Relaxed structures from a DFT study of interstitial N at the 1/2⟨110⟩ edge dislocation in Al (Fm-3m)

They can include metastable forms and reference structures, such as a clean host or a free molecule. Learned potentials proposed many of the starting structures, and made any amorphous part.

The defect in the dipole's cell (Al744N), relaxed in PBEsol with the first 508 atoms held:
745
Lattice="44.2214 0 0 0.0733 27.8419 2.4589 0 0 9.8355" pbc="T T T"
Al 5.705 1.381 0.748
Al 17.616 1.38 0.744
Al 8.663 1.494 0.717
Al 11.652 1.538 0.703
Al 14.649 1.497 0.713
Al 26.454 0.918 0.82
Al 23.516 1.069 0.798
Al 44.054 1.094 0.795
Al 2.763 1.239 0.775
Al 20.571 1.227 0.774
Al 29.549 7.71 0.784
Al 32.38 7.662 0.786
Al 35.214 7.672 0.785
Al 38.047 7.735 0.78
Al 26.724 7.805 0.781
Al 40.875 7.838 0.775
Al 23.913 7.932 0.781
Al 43.688 7.966 0.775
Al 2.254 8.104 0.787
Al 21.132 8.079 0.795
Al 18.395 8.247 0.841
Al 4.997 8.258 0.827
Al 7.69 8.405 0.917
Al 15.707 8.394 0.939
Al 10.361 8.413 1.019
Al 13.035 8.398 1.031
Al 7.086 3.719 1.524
Al 16.238 3.718 1.517
Al 10.112 3.793 1.476
Al 13.195 3.79 1.47
Al 27.994 3.139 1.628
Al 25.085 3.265 1.61
Al 42.499 3.298 1.605
Al 1.188 3.435 1.587
Al 22.164 3.411 1.589
Al 4.118 3.578 1.564
Al 19.221 3.568 1.561
Al 30.992 10.008 1.591
Al 33.796 9.988 1.591
Al 36.602 10.023 1.591
Al 28.193 10.083 1.593
Al 39.405 10.11 1.591
Al 25.406 10.202 1.598
Al 42.198 10.234 1.595
Al 0.751 10.38 1.605
Al 22.637 10.352 1.61
Al 3.505 10.539 1.625
Al 19.889 10.521 1.634
Al 22.864 17.443 1.628
Al 3.306 17.599 1.646
Al 20.097 17.596 1.641
Al 6.101 17.719 1.649
Al 17.312 17.719 1.646
Al 8.904 17.8 1.65
Al 11.71 17.828 1.65
Al 14.514 17.8 1.649
Al 6.241 10.697 1.658
Al 17.155 10.689 1.668
Al 8.977 10.79 1.696
Al 11.7 10.8 1.716
Al 14.421 10.78 1.704
Al 11.655 6.036 2.095
Al 8.524 6.027 2.199
Al 14.783 6.018 2.173
Al 5.454 5.922 2.335
Al 17.883 5.912 2.322
Al 32.364 5.342 2.441
Al 29.497 5.393 2.436
Al 35.23 5.352 2.439
Al 38.097 5.42 2.431
Al 26.625 5.492 2.425
Al 40.967 5.527 2.42
Al 23.745 5.62 2.411
Al 43.842 5.652 2.407
Al 2.512 5.784 2.388
Al 20.845 5.761 2.386
Al 26.855 12.482 2.41
Al 24.095 12.63 2.425
Al 43.51 12.657 2.426
Al 2.047 12.819 2.445
Al 21.346 12.799 2.448
Al 1.468 26.739 2.443
Al 22.008 26.727 2.445
Al 4.394 26.88 2.424
Al 19.069 26.879 2.423
Al 7.321 27.003 2.404
Al 16.133 27.007 2.401
Al 4.802 12.976 2.467
Al 18.598 12.964 2.473
Al 7.563 13.094 2.491
Al 10.326 13.146 2.512
Al 13.083 13.143 2.515
Al 15.841 13.085 2.497
Al 21.592 19.866 2.459
Al 4.633 19.992 2.464
Al 18.784 19.995 2.46
Al 7.463 20.091 2.46
Al 10.297 20.148 2.455
Al 13.13 20.15 2.454
Al 15.961 20.096 2.456
Al 24.955 26.569 2.469
Al 22.045 1.147 3.245
Al 1.297 1.166 3.244
Al 4.233 1.311 3.221
Al 19.095 1.305 3.219
Al 7.181 1.444 3.191
Al 16.135 1.446 3.186
Al 10.153 1.526 3.166
Al 13.155 1.528 3.164
Al 30.964 7.679 3.245
Al 33.797 7.66 3.245
Al 36.631 7.697 3.241
Al 28.135 7.753 3.241
Al 39.463 7.782 3.236
Al 25.316 7.866 3.239
Al 42.284 7.9 3.233
Al 0.865 8.034 3.237
Al 22.517 8.003 3.244
Al 25.527 14.91 3.235
Al 24.986 0.992 3.268
Al 3.632 8.179 3.261
Al 19.757 8.16 3.271
Al 6.349 8.34 3.325
Al 17.047 8.333 3.343
Al 0.611 15.098 3.266
Al 22.78 15.08 3.26
Al 20.027 15.244 3.281
Al 3.373 15.255 3.282
Al 6.145 15.385 3.292
Al 17.263 15.379 3.293
Al 8.927 15.467 3.3
Al 11.709 15.494 3.305
Al 14.488 15.464 3.302
Al 23.22 22.108 3.301
Al 3.112 22.243 3.283
Al 20.329 22.245 3.282
Al 5.983 22.359 3.272
Al 8.851 22.444 3.263
Al 14.583 22.448 3.261
Al 17.453 22.364 3.269
Al 11.717 22.477 3.258
Al 9.027 8.428 3.433
Al 11.697 8.394 3.499
Al 14.37 8.41 3.452
Al 11.652 3.796 3.923
Al 2.65 3.506 4.036
Al 20.697 3.488 4.035
Al 17.735 3.647 4
Al 5.596 3.651 4.005
Al 8.59 3.769 3.958
Al 14.726 3.768 3.95
Al 32.394 9.991 4.05
Al 35.199 9.999 4.049
Al 38.005 10.061 4.05
Al 26.541 3.199 4.078
Al 23.627 3.337 4.059
Al 43.952 3.366 4.055
Al 29.592 10.04 4.051
Al 26.798 10.138 4.054
Al 40.803 10.168 4.051
Al 24.019 10.274 4.062
Al 43.587 10.305 4.057
Al 21.261 10.434 4.079
Al 2.13 10.458 4.072
Al 4.874 10.62 4.099
Al 18.521 10.609 4.109
Al 15.787 10.747 4.146
Al 7.609 10.757 4.136
Al 24.239 17.359 4.075
Al 1.915 17.529 4.102
Al 21.483 17.522 4.095
Al 4.702 17.663 4.107
Al 18.706 17.662 4.103
Al 7.502 17.765 4.108
Al 10.307 17.821 4.109
Al 13.113 17.821 4.108
Al 15.914 17.766 4.107
Al 21.895 24.46 4.102
Al 4.472 24.598 4.084
Al 18.979 24.6 4.082
Al 7.372 24.71 4.068
Al 16.072 24.715 4.065
Al 10.271 24.779 4.057
Al 13.17 24.782 4.056
Al 10.341 10.801 4.169
Al 13.059 10.794 4.173
Al 10.096 6.039 4.586
Al 13.213 6.032 4.57
Al 6.968 5.985 4.738
Al 16.353 5.978 4.715
Al 19.376 5.836 4.822
Al 3.973 5.853 4.828
Al 11.724 27.094 4.846
Al 33.797 5.339 4.899
Al 28.062 5.438 4.89
Al 30.931 5.361 4.898
Al 36.663 5.38 4.894
Al 39.532 5.47 4.885
Al 25.187 5.554 4.878
Al 42.403 5.588 4.873
Al 1.063 5.718 4.858
Al 22.299 5.689 4.859
Al 28.239 12.423 4.863
Al 25.473 12.552 4.875
Al 0.669 12.738 4.894
Al 22.72 12.714 4.894
Al 3.424 12.899 4.914
Al 19.973 12.884 4.919
Al 6.181 13.042 4.938
Al 17.221 13.032 4.944
Al 22.986 19.793 4.912
Al 3.223 19.931 4.925
Al 20.191 19.933 4.919
Al 6.047 20.046 4.921
Al 17.374 20.05 4.917
Al 8.88 20.126 4.916
Al 14.546 20.129 4.914
Al 11.713 20.156 4.913
Al 23.481 26.648 4.915
Al 2.931 26.811 4.892
Al 20.538 26.804 4.893
Al 5.857 26.946 4.872
Al 17.601 26.947 4.871
Al 8.787 27.05 4.854
Al 14.664 27.054 4.852
Al 8.945 13.128 4.961
Al 14.462 13.121 4.967
Al 11.705 13.151 4.976
Al 8.663 1.494 5.635
Al 11.652 1.538 5.621
Al 14.649 1.497 5.631
Al 26.454 0.919 5.738
Al 23.516 1.069 5.716
Al 44.054 1.094 5.713
Al 2.763 1.239 5.692
Al 20.571 1.227 5.692
Al 5.705 1.381 5.666
Al 17.616 1.38 5.662
Al 29.549 7.71 5.702
Al 32.38 7.662 5.704
Al 35.214 7.672 5.702
Al 38.047 7.735 5.698
Al 26.724 7.805 5.698
Al 40.875 7.838 5.693
Al 23.913 7.932 5.698
Al 43.688 7.966 5.693
Al 2.254 8.104 5.704
Al 21.132 8.079 5.712
Al 4.997 8.258 5.745
Al 24.154 14.994 5.707
Al 1.99 15.178 5.734
Al 21.405 15.164 5.73
Al 4.758 15.325 5.746
Al 18.647 15.317 5.747
Al 21.772 22.178 5.749
Al 4.548 22.304 5.736
Al 18.89 22.308 5.734
Al 7.418 22.407 5.726
Al 16.018 22.412 5.723
Al 10.284 22.468 5.719
Al 13.15 22.47 5.718
Al 18.395 8.247 5.759
Al 7.69 8.405 5.835
Al 7.536 15.433 5.756
Al 15.876 15.428 5.757
Al 10.318 15.488 5.762
Al 13.099 15.486 5.763
Al 10.361 8.413 5.937
Al 13.035 8.397 5.948
Al 15.707 8.394 5.856
Al 7.086 3.719 6.442
Al 16.238 3.718 6.435
Al 10.112 3.792 6.393
Al 13.195 3.789 6.388
Al 27.994 3.139 6.546
Al 25.085 3.265 6.528
Al 42.499 3.298 6.522
Al 1.188 3.435 6.505
Al 22.164 3.411 6.507
Al 4.118 3.578 6.481
Al 19.221 3.568 6.479
Al 30.992 10.008 6.509
Al 33.796 9.988 6.508
Al 36.602 10.023 6.508
Al 28.193 10.083 6.511
Al 39.405 10.11 6.509
Al 25.406 10.202 6.516
Al 42.198 10.234 6.512
Al 0.751 10.38 6.522
Al 22.637 10.352 6.528
Al 3.505 10.539 6.543
Al 22.864 17.443 6.545
Al 20.435 24.532 6.55
Al 5.922 24.658 6.534
Al 17.525 24.662 6.532
Al 8.822 24.752 6.52
Al 11.72 24.79 6.514
Al 14.621 24.756 6.518
Al 19.889 10.521 6.552
Al 6.241 10.697 6.576
Al 17.155 10.689 6.586
Al 8.977 10.79 6.614
Al 11.7 10.8 6.634
Al 14.421 10.78 6.622
Al 3.306 17.599 6.564
Al 20.097 17.596 6.559
Al 6.101 17.719 6.567
Al 17.312 17.719 6.564
Al 8.904 17.8 6.567
Al 11.71 17.828 6.567
Al 14.514 17.8 6.566
Al 23.359 24.385 6.572
Al 3.02 24.534 6.551
Al 11.655 6.036 7.013
Al 8.525 6.027 7.116
Al 14.782 6.018 7.09
Al 17.883 5.912 7.24
Al 38.097 5.42 7.349
Al 26.625 5.492 7.343
Al 40.967 5.527 7.338
Al 23.745 5.62 7.328
Al 43.842 5.652 7.325
Al 2.512 5.784 7.306
Al 20.845 5.761 7.304
Al 5.454 5.922 7.253
Al 26.855 12.481 7.327
Al 24.095 12.63 7.343
Al 43.51 12.657 7.344
Al 4.394 26.88 7.342
Al 19.069 26.879 7.341
Al 7.321 27.003 7.321
Al 16.133 27.007 7.319
Al 10.255 27.081 7.307
Al 13.195 27.084 7.307
Al 32.364 5.342 7.358
Al 29.497 5.393 7.354
Al 35.23 5.352 7.356
Al 2.047 12.819 7.362
Al 21.346 12.799 7.365
Al 4.802 12.976 7.385
Al 18.598 12.964 7.391
Al 7.563 13.094 7.408
Al 10.326 13.146 7.43
Al 13.083 13.143 7.433
Al 15.841 13.085 7.415
Al 21.592 19.866 7.376
Al 4.633 19.992 7.382
Al 18.784 19.995 7.377
Al 7.463 20.091 7.377
Al 10.297 20.148 7.373
Al 13.13 20.15 7.372
Al 15.961 20.096 7.374
Al 24.955 26.569 7.387
Al 1.468 26.739 7.361
Al 22.008 26.727 7.363
Al 4.233 1.311 8.139
Al 19.095 1.305 8.136
Al 7.181 1.444 8.108
Al 16.135 1.446 8.104
Al 10.153 1.526 8.083
Al 13.154 1.528 8.081
Al 24.986 0.992 8.185
Al 22.045 1.147 8.163
Al 1.297 1.166 8.161
Al 30.964 7.68 8.162
Al 33.797 7.66 8.162
Al 36.631 7.697 8.159
Al 28.135 7.753 8.158
Al 39.463 7.782 8.153
Al 25.316 7.866 8.156
Al 42.284 7.9 8.15
Al 0.865 8.034 8.155
Al 22.518 8.003 8.161
Al 3.632 8.179 8.178
Al 19.757 8.159 8.188
Al 6.349 8.34 8.242
Al 25.527 14.91 8.153
Al 0.611 15.098 8.184
Al 22.78 15.08 8.178
Al 20.027 15.244 8.198
Al 3.373 15.255 8.199
Al 6.145 15.385 8.21
Al 17.263 15.379 8.211
Al 8.927 15.467 8.218
Al 11.709 15.494 8.223
Al 14.488 15.464 8.22
Al 23.22 22.108 8.219
Al 3.112 22.243 8.201
Al 20.329 22.245 8.2
Al 5.983 22.359 8.19
Al 8.851 22.444 8.18
Al 14.583 22.448 8.178
Al 17.453 22.364 8.187
Al 11.717 22.477 8.176
Al 17.047 8.334 8.26
Al 9.026 8.428 8.35
Al 11.697 8.394 8.416
Al 14.37 8.41 8.369
Al 11.652 3.796 8.841
Al 17.735 3.647 8.917
Al 5.597 3.651 8.922
Al 8.59 3.769 8.875
Al 14.726 3.768 8.867
Al 26.541 3.199 8.996
Al 23.627 3.337 8.976
Al 43.952 3.366 8.972
Al 2.649 3.506 8.953
Al 20.697 3.488 8.953
Al 29.592 10.04 8.968
Al 32.394 9.991 8.967
Al 35.199 9.999 8.967
Al 26.798 10.138 8.971
Al 38.005 10.061 8.967
Al 40.803 10.168 8.969
Al 24.019 10.274 8.979
Al 43.587 10.305 8.975
Al 21.261 10.434 8.996
Al 2.13 10.458 8.99
Al 4.874 10.62 9.017
Al 18.522 10.609 9.026
Al 24.239 17.359 8.993
Al 1.915 17.529 9.019
Al 21.483 17.522 9.012
Al 4.702 17.663 9.024
Al 18.706 17.662 9.021
Al 7.502 17.765 9.025
Al 10.307 17.821 9.026
Al 13.113 17.821 9.025
Al 15.914 17.766 9.024
Al 21.895 24.46 9.019
Al 4.472 24.598 9.001
Al 18.979 24.6 8.999
Al 7.372 24.71 8.985
Al 16.072 24.715 8.983
Al 10.271 24.779 8.975
Al 13.17 24.782 8.974
Al 15.787 10.747 9.063
Al 7.609 10.757 9.053
Al 10.341 10.801 9.086
Al 13.059 10.794 9.09
Al 10.095 6.039 9.503
Al 13.213 6.032 9.488
Al 16.352 5.978 9.631
Al 19.376 5.836 9.739
Al 3.973 5.853 9.745
Al 6.968 5.985 9.654
Al 33.797 5.339 9.816
Al 28.062 5.438 9.807
Al 30.931 5.361 9.815
Al 36.663 5.38 9.811
Al 39.532 5.47 9.802
Al 25.187 5.554 9.795
Al 42.403 5.588 9.79
Al 1.063 5.718 9.775
Al 22.299 5.689 9.777
Al 28.239 12.423 9.78
Al 25.473 12.552 9.792
Al 0.669 12.738 9.811
Al 22.72 12.714 9.812
Al 3.424 12.899 9.832
Al 19.973 12.884 9.837
Al 22.986 19.793 9.829
Al 3.223 19.932 9.842
Al 20.191 19.933 9.836
Al 6.047 20.046 9.838
Al 17.374 20.05 9.834
Al 8.88 20.126 9.833
Al 14.546 20.129 9.831
Al 11.713 20.156 9.83
Al 23.481 26.648 9.833
Al 2.931 26.811 9.81
Al 20.538 26.804 9.81
Al 5.857 26.946 9.79
Al 17.601 26.948 9.788
Al 8.787 27.05 9.771
Al 11.724 27.094 9.764
Al 14.664 27.054 9.77
Al 6.181 13.042 9.855
Al 17.221 13.032 9.861
Al 8.945 13.128 9.878
Al 14.462 13.122 9.884
Al 11.705 13.151 9.893
Al 24.154 14.994 10.624
Al 21.405 15.164 10.648
Al 7.418 22.407 10.643
Al 16.018 22.412 10.64
Al 10.284 22.468 10.636
Al 13.15 22.47 10.635
Al 1.99 15.178 10.651
Al 4.758 15.325 10.664
Al 18.647 15.317 10.664
Al 7.536 15.433 10.673
Al 15.876 15.428 10.674
Al 10.318 15.488 10.68
Al 13.099 15.486 10.681
Al 21.772 22.178 10.667
Al 4.548 22.304 10.654
Al 18.89 22.308 10.651
Al 17.525 24.662 11.449
Al 8.822 24.751 11.437
Al 11.72 24.79 11.431
Al 14.621 24.756 11.435
Al 23.359 24.385 11.489
Al 3.02 24.534 11.468
Al 20.435 24.532 11.468
Al 5.922 24.658 11.452
Al 10.255 27.081 12.225
Al 13.195 27.084 12.224
Al 29.385 0.805 0.845
Al 38.182 0.808 0.84
Al 41.119 0.948 0.819
Al 32.33 0.719 0.855
Al 35.257 0.716 0.86
Al 31.089 17.017 1.534
Al 33.807 16.987 1.521
Al 36.537 17.011 1.543
Al 33.799 3.02 1.642
Al 30.901 3.052 1.64
Al 36.69 3.062 1.635
Al 39.591 3.166 1.621
Al 28.355 17.118 1.569
Al 39.267 17.126 1.579
Al 25.617 17.276 1.604
Al 42.001 17.296 1.612
Al 0.533 17.455 1.634
Al 32.481 19.374 2.212
Al 35.144 19.362 2.165
Al 29.813 19.409 2.316
Al 37.816 19.405 2.316
Al 32.405 12.323 2.393
Al 35.188 12.326 2.395
Al 29.625 12.376 2.399
Al 37.97 12.389 2.401
Al 40.748 12.504 2.41
Al 27.119 19.554 2.403
Al 40.513 19.575 2.413
Al 24.377 19.713 2.444
Al 43.256 19.731 2.453
Al 1.821 19.867 2.465
Al 33.86 26.247 2.541
Al 30.85 26.325 2.535
Al 36.834 26.3 2.536
Al 27.896 26.43 2.499
Al 39.809 26.446 2.499
Al 42.754 26.597 2.465
Al 33.801 14.65 3.18
Al 31.041 14.68 3.19
Al 36.562 14.682 3.194
Al 28.28 14.77 3.211
Al 39.326 14.777 3.218
Al 42.081 14.932 3.241
Al 33.793 0.712 3.315
Al 30.86 0.753 3.307
Al 36.718 0.758 3.306
Al 27.917 0.861 3.291
Al 39.648 0.871 3.285
Al 42.585 1.021 3.264
Al 26.12 21.961 3.331
Al 41.568 21.982 3.317
Al 0.239 22.117 3.298
Al 29.086 21.831 3.406
Al 38.608 21.823 3.409
Al 35.463 21.731 3.461
Al 32.132 21.752 3.539
Al 32.45 16.992 3.989
Al 35.168 16.989 3.985
Al 37.906 17.046 4.023
Al 29.72 17.054 4.011
Al 26.984 17.193 4.046
Al 32.35 3.029 4.103
Al 35.244 3.038 4.102
Al 29.448 3.092 4.093
Al 38.139 3.109 4.09
Al 41.042 3.228 4.072
Al 40.636 17.207 4.056
Al 43.377 17.375 4.084
Al 24.819 24.309 4.125
Al 42.871 24.331 4.119
Al 1.567 24.469 4.101
Al 33.846 23.962 4.222
Al 36.886 24.003 4.234
Al 30.735 24.054 4.215
Al 27.757 24.166 4.156
Al 39.921 24.173 4.165
Al 33.826 19.391 4.626
Al 36.487 19.339 4.681
Al 31.146 19.363 4.722
Al 28.47 19.473 4.826
Al 39.171 19.477 4.83
Al 31.017 12.346 4.855
Al 33.796 12.319 4.854
Al 36.579 12.353 4.858
Al 39.359 12.442 4.864
Al 42.132 12.577 4.876
Al 25.753 19.634 4.887
Al 41.885 19.652 4.897
Al 0.425 19.801 4.921
Al 26.421 26.499 4.942
Al 41.279 26.517 4.94
Al 44.223 26.67 4.912
Al 35.342 26.248 5.008
Al 32.362 26.266 4.991
Al 29.369 26.372 4.977
Al 38.31 26.353 4.975
Al 32.428 14.675 5.645
Al 35.181 14.669 5.645
Al 41.117 0.947 5.731
Al 29.663 14.721 5.66
Al 37.939 14.734 5.668
Al 26.904 14.836 5.682
Al 40.705 14.85 5.689
Al 43.458 15.014 5.714
Al 1.678 22.182 5.748
Al 32.327 0.723 5.77
Al 35.257 0.728 5.775
Al 29.385 0.806 5.757
Al 38.183 0.806 5.753
Al 27.597 21.892 5.822
Al 40.112 21.898 5.797
Al 24.661 22.032 5.771
Al 43.014 22.052 5.765
Al 37.038 21.718 5.922
Al 30.595 21.781 5.925
Al 33.603 21.762 5.943
Al 33.829 17.039 6.45
Al 39.59 3.166 6.539
Al 31.096 17.021 6.454
Al 36.522 17.044 6.473
Al 28.355 17.117 6.487
Al 39.269 17.119 6.493
Al 25.616 17.275 6.522
Al 42.004 17.291 6.529
Al 33.798 3.023 6.562
Al 30.9 3.055 6.557
Al 36.694 3.065 6.555
Al 0.535 17.453 6.553
Al 29.243 24.103 6.641
Al 38.396 24.066 6.634
Al 26.287 24.234 6.597
Al 41.401 24.255 6.596
Al 0.109 24.401 6.567
Al 35.337 23.873 6.741
Al 32.265 24.023 6.684
N 35.314 21.809 6.872
Al 32.509 19.398 7.124
Al 35.191 19.692 7.07
Al 29.825 19.407 7.232
Al 37.846 19.38 7.244
Al 32.407 12.326 7.309
Al 35.187 12.328 7.313
Al 29.627 12.38 7.317
Al 37.969 12.392 7.318
Al 40.747 12.506 7.328
Al 27.123 19.553 7.319
Al 40.523 19.571 7.335
Al 24.379 19.713 7.363
Al 43.261 19.731 7.37
Al 1.823 19.867 7.382
Al 30.855 26.324 7.446
Al 36.82 26.294 7.433
Al 27.892 26.433 7.417
Al 39.798 26.434 7.407
Al 42.756 26.597 7.382
Al 33.864 26.25 7.453
Al 31.046 14.687 8.108
Al 33.804 14.668 8.1
Al 36.561 14.695 8.115
Al 28.283 14.771 8.13
Al 39.323 14.785 8.136
Al 33.792 0.713 8.237
Al 30.849 0.766 8.229
Al 36.722 0.757 8.229
Al 27.916 0.862 8.21
Al 39.656 0.881 8.204
Al 42.586 1.022 8.181
Al 42.08 14.933 8.16
Al 26.119 21.96 8.248
Al 41.565 21.983 8.239
Al 0.24 22.118 8.213
Al 29.105 21.83 8.331
Al 38.634 21.816 8.3
Al 32.137 21.775 8.472
Al 35.336 21.858 8.797
Al 32.464 17.023 8.899
Al 35.172 17.029 8.906
Al 29.728 17.059 8.925
Al 37.897 17.066 8.943
Al 32.35 3.03 9.022
Al 35.245 3.034 9.02
Al 29.446 3.094 9.013
Al 38.141 3.11 9.008
Al 41.044 3.23 8.99
Al 26.987 17.193 8.964
Al 40.633 17.21 8.971
Al 43.375 17.378 9.002
Al 24.817 24.31 9.042
Al 42.872 24.332 9.039
Al 1.567 24.469 9.018
Al 30.735 24.063 9.123
Al 36.956 24.06 9.139
Al 27.76 24.164 9.075
Al 39.922 24.18 9.064
Al 33.754 24.038 9.206
Al 33.835 19.454 9.533
Al 31.155 19.382 9.634
Al 36.485 19.413 9.6
Al 28.474 19.475 9.739
Al 31.015 12.343 9.771
Al 33.797 12.319 9.77
Al 36.578 12.352 9.775
Al 39.361 12.441 9.781
Al 42.132 12.578 9.794
Al 39.168 19.483 9.762
Al 25.754 19.633 9.805
Al 41.88 19.658 9.816
Al 0.424 19.802 9.838
Al 44.225 26.671 9.831
Al 32.334 26.303 9.917
Al 35.35 26.273 9.922
Al 29.369 26.377 9.892
Al 38.333 26.382 9.884
Al 26.418 26.499 9.861
Al 41.282 26.522 9.853
Al 29.662 14.72 10.575
Al 32.422 14.659 10.558
Al 35.182 14.665 10.559
Al 37.945 14.722 10.584
Al 26.905 14.837 10.599
Al 40.703 14.854 10.604
Al 43.456 15.016 10.631
Al 27.599 21.892 10.737
Al 40.094 21.912 10.729
Al 24.661 22.032 10.688
Al 43.016 22.052 10.68
Al 1.677 22.181 10.666
Al 30.63 21.789 10.861
Al 37.138 21.785 10.861
Al 33.693 21.767 11.033
Al 26.285 24.234 11.514
Al 41.4 24.258 11.508
Al 0.112 24.402 11.487
Al 32.244 24.028 11.627
Al 35.4 23.975 11.589
Al 29.248 24.102 11.555
Al 38.442 24.114 11.572
